Relaxed structures from a DFT study of these cases:
- bis(ethylcyclopentadienyl)ruthenium adsorbed on a full inhibitor layer of butylamine (bound by BuNH2 → C4H11N*; 1.7 per nm²) on amorphous Si3N4 with 4.3 NH2 and 4.3 NH per nm²
- the reaction N-H* + Ru(EtCp)2 → N-Ru(EtCp)* + EtCpH (Ru(EtCp)2 = bis(ethylcyclopentadienyl)ruthenium) at a full inhibitor layer of butylamine (bound by BuNH2 → C4H11N*; 1.7 per nm²) on amorphous Si3N4 with 4.3 NH2 and 4.3 NH per nm²
- the reaction [C4H10N]H* + Ru(EtCp)2 → [C4H10N]Ru(EtCp)* + EtCpH (Ru(EtCp)2 = bis(ethylcyclopentadienyl)ruthenium) at a full inhibitor layer of butylamine (bound by BuNH2 → C4H11N*; 1.7 per nm²) on amorphous Si3N4 with 4.3 NH2 and 4.3 NH per nm²
- bis(ethylcyclopentadienyl)ruthenium adsorbed on a full inhibitor layer of butylamine (bound by BuNH2 → C4H11N*; 1.7 per nm²), less one molecule per cell, on amorphous Si3N4 with 4.3 NH2 and 4.3 NH per nm²
- the reaction N-H* + Ru(EtCp)2 → N-Ru(EtCp)* + EtCpH (Ru(EtCp)2 = bis(ethylcyclopentadienyl)ruthenium) at a full inhibitor layer of butylamine (bound by BuNH2 → C4H11N*; 1.7 per nm²), less one molecule per cell, on amorphous Si3N4 with 4.3 NH2 and 4.3 NH per nm²
- the reaction [C4H10N]H* + Ru(EtCp)2 → [C4H10N]Ru(EtCp)* + EtCpH (Ru(EtCp)2 = bis(ethylcyclopentadienyl)ruthenium) at a full inhibitor layer of butylamine (bound by BuNH2 → C4H11N*; 1.7 per nm²), less one molecule per cell, on amorphous Si3N4 with 4.3 NH2 and 4.3 NH per nm²

They can include metastable forms and reference structures, such as a clean host or a free molecule. Learned potentials proposed many of the starting structures, and made any amorphous part.

A slab (C22H68N48RuSi31), relaxed in r2SCAN+rVV10 with the first 39 atoms held:
170
Lattice="10.7284 0 0 0.5929 10.8538 0 0 0 30" pbc="T T F"
H 2.188 4.547 6
H 5.754 2.33 6.18
H 10.494 4.261 6.169
H 3.997 7.335 6.398
H 6.981 8.052 6.417
H 3.483 2.948 6.589
H 6.258 10.457 6.727
H 5.228 4.859 6.786
Si 1.007 4.577 6.898
H 1.956 8.568 7.009
H 10.335 1.802 7.178
N 3.734 6.919 7.282
Si 5.192 1.868 7.478
N 3.711 2.662 7.536
N 8.811 6.255 7.483
H 2.967 10.382 7.474
N 5.474 0.144 7.553
H 8.732 0.884 7.606
H 11.187 8.916 7.608
N 0.959 6.191 7.706
Si 7.428 7.49 7.714
N 8.138 0.096 7.828
Si 4.791 5.75 7.882
Si 2.231 7.385 7.867
N 10.335 8.554 8.019
N 1.193 3.546 8.275
Si 10.277 6.88 8.401
N 3.258 10.443 8.433
Si 10.619 2.415 8.501
N 6.178 6.616 8.522
Si 6.697 0.455 8.707
N 6.376 2.136 8.839
Si 2.889 3.427 8.774
Si 9.291 9.658 8.783
Si 8.696 4.95 8.914
N 7.897 8.588 8.904
N 9.094 3.269 8.985
N 3.942 4.813 9.137
N 2.371 7.853 9.543
Si 2.179 0.781 9.608
N 0.468 1.087 9.605
Si 3.485 9.254 9.633
Si 7.557 2.981 9.776
N 9.812 5.949 9.765
N 3.056 2.226 9.997
N 7.288 4.707 9.957
N 5.017 8.689 10.049
Si 6.712 8.969 10.105
Si 6.455 6.225 10.214
N 7.039 10.663 10.29
N 9.613 10.397 10.432
Si 3.932 5.059 10.845
N 3.236 10.519 10.821
Si 10.552 0.062 11.038
Si 1.929 7.058 11.129
N 8.089 2.131 11.2
N 5.041 6.253 11.218
N 7.053 7.629 11.166
Si 7.746 0.384 11.277
N 2.311 5.309 11.28
Si 10.028 5.666 11.415
Si 3.6 2.387 11.648
Si 4.719 7.907 11.625
H 5.559 3.647 11.711
N 4.555 3.76 11.748
N 10.556 4.018 11.674
N 11.072 6.959 11.816
N 0.889 9.519 11.919
Si 9.543 2.657 12.176
N 3.049 7.926 12.161
Si 1.425 4.194 12.335
Si 4.104 10.593 12.284
N 4.51 1.122 12.373
N 10.513 1.237 12.352
N 8.677 5.806 12.446
H 8.077 4.996 12.523
N 2.177 2.642 12.58
Si 7.879 7.315 12.676
Si 10.523 8.398 12.69
N 5.148 9.246 12.699
H 6.128 9.514 12.651
N 7.222 0.206 12.93
N 8.919 8.531 13.07
Si 2.129 9.1 13.189
H 8.131 10.122 13.288
Si 5.881 1.137 13.415
Si 1.253 1.34 13.352
N 2.819 10.717 13.445
H 6.003 6.248 13.573
N 9 3.114 13.776
H 5.56 3.394 13.925
N 1.303 4.848 13.949
N 6.645 6.973 13.886
H 7.207 2.944 14.029
H 9.246 4.081 13.97
H 0.882 5.772 13.959
N 6.216 2.642 14.085
N 0.826 8.48 14.101
H 2.211 4.929 14.393
H 4.336 8.668 14.41
H 9.502 2.562 14.467
H 5.363 10.181 14.49
H 7.068 6.644 14.748
H 3.793 6.499 14.752
H 0.878 7.792 14.834
N 5.101 0.221 14.876
N 0.996 1.947 14.938
H 1.143 2.953 14.866
N 3.423 8.526 14.855
H 4.246 0.753 15.069
H 10.688 9.998 15.324
H 8.135 9.739 15.369
C 3.439 7.209 15.503
H 6.697 8.776 15.487
H 3.255 9.273 15.524
H 8.493 1.319 15.589
H 2.921 3.163 15.701
H 2.417 6.919 15.761
C 7.272 9.548 16.011
C 10.519 10.58 16.222
C 6.412 10.785 16.152
H 6.39 0.819 16.432
C 9.095 0.877 16.37
H 7.411 3.221 16.525
H 5.316 7.551 16.465
H 9.357 7.877 16.45
Ru 0.34 1.493 16.746
C 4.331 7.166 16.742
C 2.801 3.443 16.759
H 7.93 6.912 16.824
H 8.941 3.996 16.932
H 3.219 4.454 16.856
H 5.645 10.625 16.915
H 4.484 6.122 17.039
H 0.707 4.252 17.082
C 1.361 3.402 17.235
C 8.559 7.731 17.184
C 8.026 3.576 17.355
C 7.748 9.01 17.354
C 11.136 10.351 17.492
H 4.542 2.209 17.563
C 9.157 1.342 17.738
C 3.495 2.472 17.665
H 3.553 8.976 17.651
H 1.115 9.566 17.718
H 1.709 7.235 17.839
H 7.478 4.376 17.858
C 3.776 7.939 17.939
H 8.354 9.768 17.859
H 6.883 8.82 18.002
H 9.009 7.41 18.126
C 8.353 2.452 18.335
C 10.034 0.446 18.422
C 1.305 2.557 18.37
C 2.537 7.292 18.55
C 2.638 1.966 18.578
H 7.417 2.031 18.729
H 4.556 8.013 18.704
H 2.754 6.27 18.873
H 4.728 0.05 18.966
H 0.612 2.677 19.195
H 8.886 2.852 19.203
H 2.183 7.85 19.419
H 2.279 0.096 19.5
H 10.323 0.527 19.459
C 2.9 0.984 19.674
C 4.354 0.574 19.847
H 4.991 1.446 20.009
H 2.524 1.414 20.612
H 5.065 10.759 20.701

A slab (C15H58N48RuSi31), relaxed in r2SCAN+rVV10 with the first 39 atoms held:
153
Lattice="10.7284 0 0 0.5929 10.8538 0 0 0 30" pbc="T T F"
H 2.188 4.547 6
H 5.754 2.33 6.18
H 10.494 4.261 6.169
H 3.997 7.335 6.398
H 6.981 8.052 6.417
H 3.483 2.948 6.589
H 6.258 10.457 6.727
H 5.228 4.859 6.786
Si 1.007 4.577 6.898
H 1.956 8.568 7.009
H 10.335 1.802 7.178
N 3.734 6.919 7.282
Si 5.192 1.868 7.478
N 3.711 2.662 7.536
N 8.811 6.255 7.483
H 2.967 10.382 7.474
N 5.474 0.144 7.553
H 8.732 0.884 7.606
H 11.187 8.916 7.608
N 0.959 6.191 7.706
Si 7.428 7.49 7.714
N 8.138 0.096 7.828
Si 4.791 5.75 7.882
Si 2.231 7.385 7.867
N 10.335 8.554 8.019
N 1.193 3.546 8.275
Si 10.277 6.88 8.401
N 3.258 10.443 8.433
Si 10.619 2.415 8.501
N 6.178 6.616 8.522
Si 6.697 0.455 8.707
N 6.376 2.136 8.839
Si 2.889 3.427 8.774
Si 9.291 9.658 8.783
Si 8.696 4.95 8.914
N 7.897 8.588 8.904
N 9.094 3.269 8.985
N 3.942 4.813 9.137
N 2.371 7.853 9.543
N 0.476 1.066 9.549
Si 2.191 0.784 9.597
Si 3.496 9.248 9.621
Si 7.552 2.984 9.771
N 9.802 5.976 9.787
N 7.28 4.702 9.932
N 3.017 2.248 10.026
N 5.024 8.676 10.025
Si 6.713 8.97 10.102
Si 6.46 6.214 10.221
N 7.042 10.662 10.293
N 9.616 10.396 10.417
N 3.277 10.524 10.793
Si 3.916 5.065 10.852
Si 10.565 0.076 10.968
Si 1.935 7.066 11.142
N 8.089 2.129 11.185
N 5.042 6.247 11.217
N 7.041 7.634 11.174
Si 7.753 0.386 11.272
N 2.3 5.313 11.332
Si 10.02 5.7 11.447
Si 4.752 7.905 11.611
Si 3.56 2.405 11.683
H 5.523 3.638 11.702
N 10.543 4.05 11.707
N 4.522 3.773 11.765
N 11.092 6.991 11.882
N 0.94 9.546 11.852
Si 9.549 2.655 12.131
N 3.068 7.932 12.147
N 10.547 1.255 12.238
Si 4.178 10.596 12.225
N 4.534 1.151 12.336
Si 1.402 4.193 12.399
N 8.631 5.835 12.42
N 2.161 2.642 12.686
Si 7.895 7.36 12.677
Si 10.538 8.493 12.652
N 5.183 9.248 12.669
H 6.168 9.483 12.71
N 7.232 0.253 12.937
H 8.415 5.061 13.034
N 8.934 8.602 13.002
Si 2.192 9.146 13.138
Si 1.226 1.265 13.339
H 8.147 10.18 13.307
Si 5.884 1.189 13.389
N 2.91 10.72 13.383
N 9.024 3.053 13.751
H 5.509 3.444 13.803
H 7.155 3.083 13.94
H 6.109 6.388 13.879
N 6.195 2.726 14
N 1.171 4.769 14.027
N 6.757 7.16 14
H 0.855 5.729 14.098
N 0.807 8.755 14.137
H 9.724 3.65 14.189
H 8.965 2.205 14.31
H 3.754 6.485 14.444
H 4.349 8.694 14.419
H 1.959 4.622 14.643
H 4.799 10.79 14.584
H 0.85 8.014 14.824
N 3.408 8.496 14.778
N 5.129 0.278 14.901
N 0.663 1.228 14.949
H 7.241 7.016 14.879
H 6.263 10.301 15.149
C 3.368 7.109 15.254
H 8.341 9.351 15.309
H 0.434 2.106 15.399
H 2.324 6.818 15.393
H 3.182 9.147 15.527
Ru 10.911 10.477 15.608
H 4.372 2.012 15.785
H 7.967 1.14 15.982
C 4.86 1.096 16.121
C 8.965 9.777 16.084
C 8.533 0.324 16.414
H 5.144 7.31 16.428
H 9.572 3.122 16.51
H 3.011 0.143 16.623
H 5.818 1.374 16.558
C 4.139 6.891 16.551
H 4.27 5.814 16.711
H 10.035 7.966 16.842
C 9.891 9.037 16.873
C 3.981 0.344 17.1
H 5.036 10.233 17.347
C 9.568 0.457 17.402
H 1.432 6.774 17.386
C 9.372 2.978 17.573
H 3.214 8.55 17.593
C 10.664 9.972 17.634
H 8.288 2.951 17.699
C 3.452 7.496 17.777
H 0.382 1.781 18.012
C 10.021 1.703 18.099
H 3.26 2.088 18.12
H 9.749 3.853 18.105
C 2.181 6.759 18.182
H 0.729 9.712 18.321
C 3.745 1.139 18.377
H 2.394 5.712 18.414
H 4.155 7.494 18.616
H 4.708 1.396 18.832
H 1.919 0.126 18.936
H 1.723 7.211 19.063
H 9.81 1.609 19.172
C 2.886 0.377 19.376
H 3.961 10.296 19.673
H 2.702 0.962 20.278

A slab (C22H68N48RuSi31), relaxed in r2SCAN+rVV10 with the first 39 atoms held:
170
Lattice="10.7284 0 0 0.5929 10.8538 0 0 0 30" pbc="T T F"
H 2.188 4.547 6
H 5.754 2.33 6.18
H 10.494 4.261 6.169
H 3.997 7.335 6.398
H 6.981 8.052 6.418
H 3.483 2.948 6.589
H 6.258 10.457 6.727
H 5.228 4.859 6.786
Si 1.007 4.577 6.898
H 1.956 8.568 7.009
H 10.335 1.802 7.178
N 3.734 6.919 7.282
Si 5.192 1.868 7.478
N 3.711 2.662 7.536
N 8.811 6.255 7.483
H 2.967 10.382 7.474
N 5.474 0.144 7.553
H 8.732 0.884 7.606
H 11.187 8.916 7.608
N 0.959 6.191 7.706
Si 7.428 7.49 7.714
N 8.138 0.096 7.828
Si 4.791 5.75 7.882
Si 2.231 7.385 7.867
N 10.335 8.554 8.019
N 1.193 3.546 8.275
Si 10.277 6.88 8.401
N 3.258 10.443 8.433
Si 10.619 2.415 8.501
N 6.178 6.616 8.522
Si 6.697 0.455 8.707
N 6.376 2.136 8.839
Si 2.889 3.427 8.774
Si 9.291 9.658 8.783
Si 8.696 4.95 8.914
N 7.897 8.588 8.904
N 9.094 3.269 8.985
N 3.942 4.813 9.137
N 2.371 7.853 9.543
Si 2.191 0.774 9.617
N 0.47 1.073 9.576
Si 3.507 9.249 9.624
Si 7.554 2.98 9.778
N 9.804 5.961 9.776
N 7.284 4.705 9.936
N 3.042 2.23 10.011
N 5.03 8.665 10.041
Si 6.718 8.978 10.109
Si 6.47 6.219 10.219
N 7.015 10.666 10.281
N 9.572 10.402 10.42
Si 3.959 5.053 10.849
N 3.273 10.507 10.824
Si 10.504 0.1 10.965
Si 1.958 7.027 11.116
N 8.113 2.126 11.178
N 5.059 6.258 11.237
N 7.096 7.63 11.171
Si 7.699 0.38 11.319
N 2.332 5.296 11.302
Si 10.02 5.65 11.418
Si 4.729 7.915 11.629
Si 3.62 2.378 11.66
N 4.573 3.747 11.723
N 10.553 4.016 11.687
H 5.571 3.672 11.847
N 11.1 6.927 11.824
N 0.855 9.526 11.801
Si 9.537 2.641 12.141
N 3.053 7.943 12.147
N 10.548 1.237 12.293
Si 4.181 10.583 12.285
N 4.527 1.124 12.39
Si 1.424 4.184 12.35
N 8.657 5.807 12.43
N 2.193 2.647 12.606
Si 7.859 7.281 12.682
Si 10.633 8.361 12.676
N 5.162 9.218 12.708
H 6.145 9.485 12.757
N 7.234 0.171 12.922
Si 2.106 9.22 12.949
H 8.457 5.029 13.048
N 9.01 8.463 13.086
Si 1.274 1.33 13.306
H 8.645 9.415 13.274
Si 5.953 1.111 13.386
N 2.852 10.704 13.41
N 8.995 3.107 13.734
H 7.061 3.135 13.936
H 5.395 3.33 13.908
N 6.156 2.676 14.016
N 1.207 4.766 13.975
H 0.893 5.727 14.046
H 5.953 6.59 13.955
N 6.775 7.174 14.018
N 0.982 8.551 14.047
H 9.712 3.654 14.204
H 8.789 2.299 14.312
H 2.029 4.653 14.552
H 1.172 7.842 14.738
H 4.301 0.071 14.904
N 5.322 0.158 14.94
N 0.967 1.735 14.942
H 7.213 7.065 14.922
H 6.265 10.053 14.875
H 0.679 2.682 15.144
H 3.135 6.245 15.308
H 3.64 3.649 15.404
H 0.469 1.062 15.508
H 7.772 0.917 15.641
H 4.678 8.405 15.787
C 5.71 0.763 16.246
H 5.417 1.809 16.197
H 2.732 0.473 16.366
C 3.131 6.243 16.406
H 5.3 6.177 16.379
C 7.192 0.656 16.532
C 3.625 3.737 16.496
H 1.691 4.664 16.677
H 2.395 6.989 16.717
H 1.792 9.177 16.67
H 4.657 3.882 16.825
N 4.669 8.147 16.772
H 8.049 10.471 16.771
H 3.27 2.78 16.881
C 4.498 6.713 16.909
H 5.133 0.264 17.033
C 2.728 4.877 16.956
H 9.688 1.638 17.318
C 3.139 10.786 17.287
H 7.358 2.613 17.374
C 1.907 9.91 17.469
H 0.962 10.474 17.556
C 7.554 1.582 17.689
H 4.589 6.447 17.968
C 8.998 1.441 18.143
H 2.74 4.928 18.052
Ru 4.396 9.395 18.236
H 9.196 0.431 18.508
H 6.883 1.385 18.533
C 2.927 0.431 18.595
H 3.519 1.31 18.808
H 1.833 7.236 18.804
H 10.426 8.54 18.811
C 2.378 9.303 18.789
H 6.858 9.892 18.847
H 9.237 2.138 18.948
H 5.968 7.413 19.364
C 1.738 8.12 19.442
C 3.023 10.36 19.544
C 6.073 9.66 19.568
C 10.982 8.369 19.735
C 5.771 8.294 19.959
H 10.537 7.512 20.242
H 2.272 7.895 20.371
H 10.851 9.247 20.372
H 4.044 5.963 20.473
H 3.194 10.362 20.61
H 5.429 0.678 20.816
C 5.898 10.459 20.768
H 5.707 5.529 20.869
C 4.751 5.837 21.297
C 5.359 8.298 21.283
C 5.46 9.647 21.778
H 4.391 5.026 21.931
C 4.894 7.13 22.087
H 3.935 7.386 22.557
H 5.162 9.963 22.77
H 5.584 6.978 22.927

A slab (C15H58N48RuSi31), relaxed in r2SCAN+rVV10 with the first 39 atoms held:
153
Lattice="10.7284 0 0 0.5929 10.8538 0 0 0 30" pbc="T T F"
H 2.188 4.547 6
H 5.754 2.33 6.18
H 10.494 4.261 6.169
H 3.997 7.335 6.398
H 6.981 8.052 6.417
H 3.483 2.948 6.589
H 6.258 10.457 6.727
H 5.228 4.859 6.786
Si 1.007 4.577 6.898
H 1.956 8.568 7.009
H 10.335 1.802 7.178
N 3.734 6.919 7.282
Si 5.192 1.868 7.478
N 3.711 2.662 7.536
N 8.811 6.255 7.483
H 2.967 10.382 7.474
N 5.474 0.144 7.553
H 8.732 0.884 7.606
H 11.187 8.916 7.608
N 0.959 6.191 7.706
Si 7.428 7.49 7.714
N 8.138 0.096 7.828
Si 4.791 5.75 7.882
Si 2.231 7.385 7.867
N 10.335 8.554 8.019
N 1.193 3.546 8.275
Si 10.277 6.88 8.401
N 3.258 10.443 8.433
Si 10.619 2.415 8.501
N 6.178 6.616 8.522
Si 6.697 0.455 8.707
N 6.376 2.136 8.839
Si 2.889 3.427 8.774
Si 9.291 9.658 8.783
Si 8.696 4.95 8.914
N 7.897 8.588 8.904
N 9.094 3.269 8.985
N 3.942 4.813 9.137
N 2.371 7.853 9.543
Si 2.198 0.773 9.621
N 0.475 1.075 9.582
Si 3.512 9.246 9.623
Si 7.543 2.988 9.788
N 9.813 5.956 9.774
N 7.292 4.711 9.934
N 3.048 2.23 10.011
N 5.032 8.655 10.042
Si 6.719 8.976 10.109
Si 6.468 6.212 10.22
N 7.011 10.666 10.284
N 9.564 10.414 10.422
Si 3.981 5.031 10.844
N 3.293 10.506 10.822
Si 10.499 0.107 10.959
Si 1.973 7.017 11.113
N 8.125 2.133 11.179
N 7.089 7.625 11.17
Si 7.691 0.396 11.321
N 2.356 5.292 11.317
N 5.063 6.244 11.256
Si 10.039 5.643 11.414
Si 3.66 2.366 11.648
N 4.668 3.688 11.594
Si 4.739 7.907 11.631
N 10.576 4.011 11.696
N 0.388 6.919 11.825
N 0.851 9.523 11.77
Si 9.542 2.647 12.142
N 3.059 7.943 12.141
N 10.558 1.24 12.308
H 5.332 3.82 12.344
Si 4.197 10.575 12.288
N 4.536 1.112 12.414
Si 1.449 4.181 12.362
N 8.681 5.803 12.426
N 2.23 2.644 12.611
Si 7.861 7.264 12.673
Si 10.629 8.36 12.652
N 5.173 9.209 12.713
H 6.157 9.476 12.755
N 7.243 0.203 12.931
Si 2.101 9.217 12.914
H 8.447 5.012 13.014
N 9.004 8.462 13.055
H 8.63 9.417 13.211
Si 1.309 1.321 13.263
Si 5.95 1.108 13.429
N 2.841 10.697 13.38
N 8.98 3.111 13.728
H 5.931 6.565 13.904
H 6.978 3.219 14.004
N 1.222 4.734 13.998
N 6.77 7.12 13.994
N 0.972 8.572 14.027
N 6.131 2.671 14.085
H 0.899 5.688 14.101
H 9.663 3.67 14.229
H 8.692 2.324 14.299
H 5.342 3.156 14.486
H 2.006 4.569 14.616
H 1.156 7.865 14.722
H 5.706 10.084 14.722
H 7.183 6.985 14.906
N 5.324 0.204 14.968
N 0.971 1.732 14.956
H 0.598 2.679 15.003
H 4.412 0.601 15.278
H 8.419 9.932 15.251
H 0.27 1.107 15.35
H 2.702 10.387 15.62
H 3.65 4.497 15.71
C 6.259 0.237 16.139
H 6.805 1.182 16.085
H 7.232 8.984 16.129
C 7.806 9.918 16.155
H 4.737 6.707 16.322
H 2.665 8.164 16.35
N 3.14 10.794 16.445
H 10.362 8.857 16.519
Ru 2.538 1.864 16.56
C 3.39 3.877 16.557
H 4.746 9.458 16.736
H 5.284 2.73 16.882
H 5.648 0.258 17.045
H 1.29 4.479 17.059
C 4.267 2.931 17.189
C 3.797 9.756 17.212
C 2.169 3.893 17.289
H 9.183 7.823 17.333
H 8.647 0.035 17.434
C 4.918 6.872 17.388
C 2.945 8.499 17.358
C 9.699 8.786 17.384
C 8.699 9.935 17.389
H 5.729 7.6 17.473
H 5.268 5.93 17.815
H 2.015 8.76 17.87
C 3.645 7.35 18.081
H 2.948 6.509 18.158
H 4.058 10.152 18.2
C 3.601 2.38 18.328
H 10.313 8.788 18.286
H 8.08 9.893 18.293
C 2.271 2.941 18.361
H 0.985 0.543 18.918
H 0.242 2.956 18.948
H 4.02 1.682 19.037
H 3.879 7.651 19.109
C 1.204 2.647 19.367
C 1.138 1.183 19.79
H 2.065 0.868 20.274
H 1.371 3.276 20.251
H 0.324 1.019 20.498

A slab (C18H57N47RuSi31), relaxed in r2SCAN+rVV10 with the first 39 atoms held:
154
Lattice="10.7284 0 0 0.5929 10.8538 0 0 0 27.5" pbc="T T F"
H 2.188 4.547 6
H 5.754 2.33 6.18
H 10.494 4.261 6.169
H 3.997 7.335 6.398
H 6.981 8.052 6.417
H 3.483 2.948 6.589
H 6.258 10.457 6.727
H 5.228 4.859 6.786
Si 1.007 4.577 6.898
H 1.956 8.568 7.009
H 10.335 1.802 7.178
N 3.734 6.919 7.282
Si 5.192 1.868 7.478
N 3.711 2.662 7.536
N 8.811 6.255 7.483
H 2.967 10.382 7.474
N 5.474 0.144 7.553
H 8.732 0.884 7.605
H 11.187 8.916 7.608
N 0.959 6.191 7.706
Si 7.428 7.49 7.714
N 8.138 0.096 7.828
Si 4.791 5.75 7.882
Si 2.231 7.385 7.867
N 10.335 8.554 8.019
N 1.193 3.546 8.275
Si 10.277 6.88 8.401
N 3.258 10.443 8.433
Si 10.619 2.415 8.501
N 6.178 6.616 8.522
Si 6.697 0.455 8.707
N 6.376 2.136 8.839
Si 2.889 3.427 8.774
Si 9.291 9.658 8.783
Si 8.696 4.95 8.914
N 7.897 8.588 8.904
N 9.094 3.269 8.985
N 3.942 4.813 9.137
N 2.371 7.853 9.543
Si 2.197 0.779 9.611
N 0.479 1.084 9.578
Si 3.497 9.246 9.622
Si 7.55 2.988 9.775
N 9.806 5.956 9.777
N 7.281 4.706 9.933
N 3.054 2.23 10.011
N 5.025 8.674 10.028
Si 6.713 8.971 10.103
Si 6.469 6.223 10.226
N 7.019 10.668 10.289
N 9.587 10.437 10.4
N 3.273 10.514 10.815
Si 3.948 5.049 10.852
Si 10.524 0.11 10.968
Si 1.946 7.033 11.128
N 8.082 2.139 11.2
N 5.049 6.252 11.227
N 7.059 7.642 11.177
Si 7.728 0.398 11.264
N 2.328 5.297 11.312
Si 10.017 5.672 11.434
Si 4.736 7.908 11.612
Si 3.615 2.385 11.664
N 4.576 3.748 11.74
N 10.547 4.029 11.72
H 5.58 3.669 11.798
N 11.096 6.947 11.83
N 0.85 9.529 11.776
N 3.057 7.952 12.142
Si 9.537 2.656 12.164
N 10.539 1.244 12.307
Si 4.162 10.575 12.274
N 4.53 1.117 12.389
Si 1.425 4.199 12.384
N 8.639 5.826 12.418
N 2.194 2.649 12.612
Si 7.903 7.352 12.688
Si 10.555 8.401 12.678
N 5.17 9.223 12.688
H 6.155 9.471 12.651
N 7.248 0.213 12.921
Si 2.077 9.213 12.937
H 8.374 5.04 12.995
N 8.966 8.568 13.047
Si 1.279 1.33 13.315
H 8.185 10.131 13.272
Si 5.887 1.089 13.441
N 2.845 10.697 13.398
N 8.967 3.079 13.762
H 5.93 6.616 13.784
H 5.392 3.279 13.999
N 1.226 4.784 14.006
N 6.754 7.169 13.984
N 0.948 8.579 14.038
N 6.131 2.603 14.145
H 7.052 3.038 14.059
H 0.855 5.725 14.065
H 9.644 3.677 14.229
H 8.843 2.253 14.34
H 2.055 4.73 14.588
H 5.679 9.934 14.552
H 1.113 7.874 14.739
H 7.17 6.819 14.838
N 5.219 0.051 14.885
H 3.609 8.001 14.856
H 4.261 0.382 15.043
N 1.009 1.735 14.957
H 5.109 5.281 15.045
H 0.771 2.694 15.17
H 8.571 10.791 15.389
H 0.514 1.077 15.543
H 7.768 9.251 15.511
C 4.299 5.275 15.757
H 8.994 5.481 15.891
C 3.923 7.855 15.897
H 5.008 8.001 15.882
H 7.391 4.727 15.962
C 7.907 10.206 16.032
H 3.974 3.085 16.113
C 5.977 0.051 16.177
C 3.702 4.107 16.328
C 3.636 6.435 16.279
H 6.092 1.094 16.48
H 10.59 9.82 16.542
H 3.463 9.901 16.45
C 8.229 5.086 16.564
H 9.777 8.282 16.703
H 2.161 8.78 16.764
C 3.247 8.885 16.79
H 5.947 10.392 16.916
H 7.47 7.059 17.027
H 8.658 4.222 17.078
C 2.664 4.536 17.209
C 2.62 5.964 17.176
C 9.922 9.249 17.191
C 8.59 9.965 17.372
C 7.776 6.149 17.558
H 1.942 6.585 17.742
H 2.02 3.892 17.789
H 3.574 8.782 17.828
H 8.153 0.067 17.887
Ru 4.576 5.323 17.909
H 7.933 9.372 18.019
H 10.424 9.083 18.146
H 8.631 6.447 18.179
H 6.774 3.49 18.5
C 6.656 5.728 18.457
C 6.307 4.396 18.855
H 5.803 7.697 19.087
C 5.788 6.619 19.166
C 5.239 4.47 19.802
C 4.917 5.848 19.995
H 4.76 3.633 20.285
H 4.153 6.236 20.651
